Relaxed structures: Fm-3m Ag(110) on P-3m1 BaMg2P2(10-11)

9 cells of Ag(110) on 3 of BaMg2P2(10-11), with [1-10] along [2-1-1-3]; the film is strained by +3.8% and +0.3% in the plane and −1.4% along its normal. The learned potential PET-MAD placed the film on the substrate, for up to three pairs of terminations. DFT then relaxed up to 6 Å on each side of the interface, with the rest of the substrate held and the rest of the film rigid, and the same atoms of each slab alone.

The interface (Ag72Ba21Mg42P42), relaxed in r2SCAN+rVV10:
177
Lattice="2.175 8.4632 0 -13.0501 0 0 0 0 46.08" pbc="T T F"
Mg -8.7 3.185 6.513
Mg -4.349 3.185 6.513
Mg 0.001 3.185 6.513
P -10.873 4.409 6.906
P -6.523 4.409 6.906
P -2.173 4.409 6.906
Ba -8.697 6.896 7.015
Ba -4.348 6.896 7.015
Ba 0.003 6.896 7.015
P -8.7 0.82 7.356
P -4.35 0.82 7.356
P 0 0.82 7.356
Mg -10.874 1.991 8.18
Mg -6.524 1.991 8.18
Mg -2.174 1.991 8.18
Mg -10.875 4.851 9.493
Mg -6.525 4.851 9.493
Mg -2.175 4.851 9.493
P -8.701 6.1 10.247
P -4.351 6.1 10.247
P -0.001 6.1 10.247
Ba -8.7 0.071 10.499
Ba -4.35 0.071 10.499
Ba 0 0.071 10.499
P -10.876 2.526 10.713
P -6.526 2.526 10.713
P -2.176 2.526 10.713
Mg -8.7 3.758 11.457
Mg -4.35 3.758 11.457
Mg 0 3.758 11.457
Mg -8.7 6.539 12.879
Mg -4.35 6.539 12.879
Mg 0 6.539 12.879
P -10.875 7.778 13.666
P -6.525 7.778 13.666
P -2.175 7.778 13.666
Ba -10.875 1.756 13.855
Ba -6.525 1.756 13.855
Ba -2.175 1.756 13.855
P -8.7 4.196 14.044
P -4.35 4.196 14.044
P 0 4.196 14.044
Mg -10.875 5.435 14.83
Mg -6.525 5.435 14.83
Mg -2.175 5.435 14.83
Mg -10.875 8.216 16.253
Mg -6.525 8.216 16.253
Mg -2.175 8.216 16.253
P -10.875 0.991 17.039
P -6.525 0.991 17.039
P -2.175 0.991 17.039
Ba -8.7 3.432 17.228
Ba -4.35 3.432 17.228
Ba 0 3.432 17.228
P -10.875 5.873 17.417
P -6.525 5.873 17.417
P -2.175 5.873 17.417
Mg -8.7 7.112 18.204
Mg -4.35 7.112 18.204
Mg 0 7.112 18.204
Mg -10.875 1.43 19.626
Mg -6.525 1.43 19.626
Mg -2.175 1.43 19.626
P -8.7 2.668 20.413
P -4.35 2.668 20.413
P 0 2.668 20.413
Ba -10.875 5.109 20.602
Ba -6.525 5.109 20.602
Ba -2.175 5.109 20.602
P -8.7 7.55 20.791
P -4.35 7.55 20.791
P 0 7.55 20.791
Mg -8.7 0.326 21.577
Mg -4.35 0.326 21.577
Mg 0 0.326 21.577
Mg -8.7 3.107 23
Mg -4.35 3.107 23
Mg 0 3.107 23
P -6.53 4.347 23.742
P -10.891 4.342 23.815
P -2.177 4.352 23.78
Ba -8.709 6.795 23.976
Ba -4.354 6.794 23.987
Ba -0.008 6.788 24.009
P -4.351 0.741 24.156
P 0.011 0.748 24.168
P -8.705 0.75 24.171
Mg -10.866 1.986 24.936
Mg -6.524 1.972 24.86
Mg -2.174 1.964 24.858
Mg -6.486 4.824 26.286
Mg -10.867 4.822 26.408
Mg -2.163 4.83 26.359
P -8.728 6.053 27.13
P -4.399 6.021 27.188
P -0.072 6.013 27.326
P -2.114 2.44 27.36
P -6.449 2.466 27.365
Ba -6.565 8.442 27.442
Ba 2.099 8.44 27.409
Ba -4.43 0.035 27.454
P -10.76 2.441 27.541
Mg 0.106 3.525 28.195
Mg -4.212 3.63 28.183
Mg -8.46 3.726 28.209
Ag -9.331 6.463 29.644
Ag -5.297 5.746 29.686
Ag -11.004 0.954 29.829
Ag -2.04 1.842 29.799
Ag -0.375 7.345 29.751
Ag -6.17 2.706 29.865
Ag -10.425 3.701 29.92
Ag -1.472 4.785 29.879
Ag -4.631 8.459 30.003
Ag -4.351 0.869 31.11
Ag -3.793 3.733 31.137
Ag -7.795 4.632 31.105
Ag -7.1 7.518 31.104
Ag 1.893 8.399 31.086
Ag -8.595 1.867 31.156
Ag 0.264 2.817 31.158
Ag 1.154 5.585 31.202
Ag -2.978 6.609 31.222
Ag -5.458 5.614 32.531
Ag -9.501 6.54 32.511
Ag -10.994 0.907 32.589
Ag -2.033 1.827 32.59
Ag -6.122 2.759 32.609
Ag -10.241 3.726 32.636
Ag -1.346 4.674 32.623
Ag -0.539 7.484 32.562
Ag -4.708 8.435 32.679
Ag -4.433 0.884 33.997
Ag -8.571 1.841 34.01
Ag 0.379 2.78 34.002
Ag -3.738 3.724 33.999
Ag -7.833 4.665 33.993
Ag 1.101 5.607 34.016
Ag -3.016 6.537 34.022
Ag -7.131 7.475 33.993
Ag 1.847 8.412 33.989
Ag -10.98 0.897 35.412
Ag -2.039 1.837 35.412
Ag -6.147 2.778 35.412
Ag -10.255 3.718 35.412
Ag -1.314 4.659 35.412
Ag -5.422 5.599 35.412
Ag -9.53 6.539 35.412
Ag -0.589 7.48 35.412
Ag -4.697 8.42 35.412
Ag -4.453 0.903 36.803
Ag -8.561 1.844 36.803
Ag 0.381 2.784 36.803
Ag -3.728 3.725 36.803
Ag -7.836 4.665 36.803
Ag 1.106 5.605 36.803
Ag -3.003 6.546 36.803
Ag -7.111 7.486 36.803
Ag 1.831 8.426 36.803
Ag -10.98 0.9 38.3
Ag -2.039 1.84 38.3
Ag -6.147 2.78 38.3
Ag -10.255 3.721 38.3
Ag -1.314 4.661 38.3
Ag -5.422 5.601 38.3
Ag -9.53 6.542 38.3
Ag -0.589 7.482 38.3
Ag -4.697 8.422 38.3
Ag -4.458 0.898 39.565
Ag -8.566 1.838 39.565
Ag 0.376 2.779 39.565
Ag -3.733 3.719 39.565
Ag -7.841 4.659 39.565
Ag 1.101 5.6 39.565
Ag -3.008 6.54 39.565
Ag -7.116 7.481 39.565
Ag 1.826 8.421 39.565

The strained slab of Fm-3m Ag(110) alone (Ag72), relaxed in r2SCAN+rVV10:
72
Lattice="2.175 8.4632 0 -13.0501 0 0 0 0 23.04" pbc="T T F"
Ag -10.999 0.903 6.652
Ag -2.053 1.845 6.651
Ag -6.16 2.785 6.651
Ag -10.271 3.724 6.651
Ag -1.329 4.666 6.652
Ag -5.434 5.607 6.652
Ag -9.549 6.544 6.652
Ag -0.603 7.487 6.651
Ag -4.711 8.429 6.651
Ag -4.469 0.905 7.912
Ag -8.578 1.844 7.911
Ag 0.363 2.785 7.913
Ag -3.744 3.726 7.914
Ag -7.853 4.665 7.91
Ag 1.087 5.605 7.915
Ag -3.018 6.549 7.916
Ag -7.128 7.486 7.909
Ag 1.813 8.427 7.914
Ag -10.994 0.903 9.42
Ag -2.053 1.843 9.421
Ag -6.162 2.782 9.419
Ag -10.268 3.724 9.419
Ag -1.327 4.663 9.42
Ag -5.439 5.603 9.421
Ag -9.544 6.545 9.421
Ag -0.605 7.484 9.42
Ag -4.714 8.424 9.418
Ag -4.472 0.897 10.8
Ag -8.579 1.838 10.8
Ag 0.364 2.779 10.8
Ag -3.746 3.718 10.801
Ag -7.854 4.659 10.8
Ag 1.088 5.6 10.801
Ag -3.022 6.539 10.801
Ag -7.13 7.48 10.8
Ag 1.812 8.421 10.8
Ag -10.997 0.894 12.237
Ag -2.055 1.835 12.237
Ag -6.164 2.775 12.237
Ag -10.272 3.715 12.237
Ag -1.33 4.655 12.237
Ag -5.439 5.596 12.237
Ag -9.547 6.536 12.237
Ag -0.605 7.477 12.237
Ag -4.714 8.417 12.237
Ag -4.469 0.9 13.627
Ag -8.578 1.841 13.627
Ag 0.364 2.781 13.627
Ag -3.744 3.722 13.627
Ag -7.853 4.662 13.627
Ag 1.089 5.602 13.627
Ag -3.019 6.543 13.627
Ag -7.128 7.483 13.627
Ag 1.814 8.423 13.627
Ag -10.997 0.897 15.124
Ag -2.055 1.837 15.124
Ag -6.164 2.777 15.124
Ag -10.272 3.718 15.124
Ag -1.33 4.658 15.124
Ag -5.439 5.598 15.124
Ag -9.547 6.539 15.124
Ag -0.605 7.479 15.124
Ag -4.714 8.419 15.124
Ag -4.474 0.895 16.389
Ag -8.583 1.835 16.389
Ag 0.359 2.776 16.389
Ag -3.749 3.716 16.389
Ag -7.858 4.656 16.389
Ag 1.084 5.597 16.389
Ag -3.025 6.537 16.389
Ag -7.133 7.478 16.389
Ag 1.809 8.418 16.389
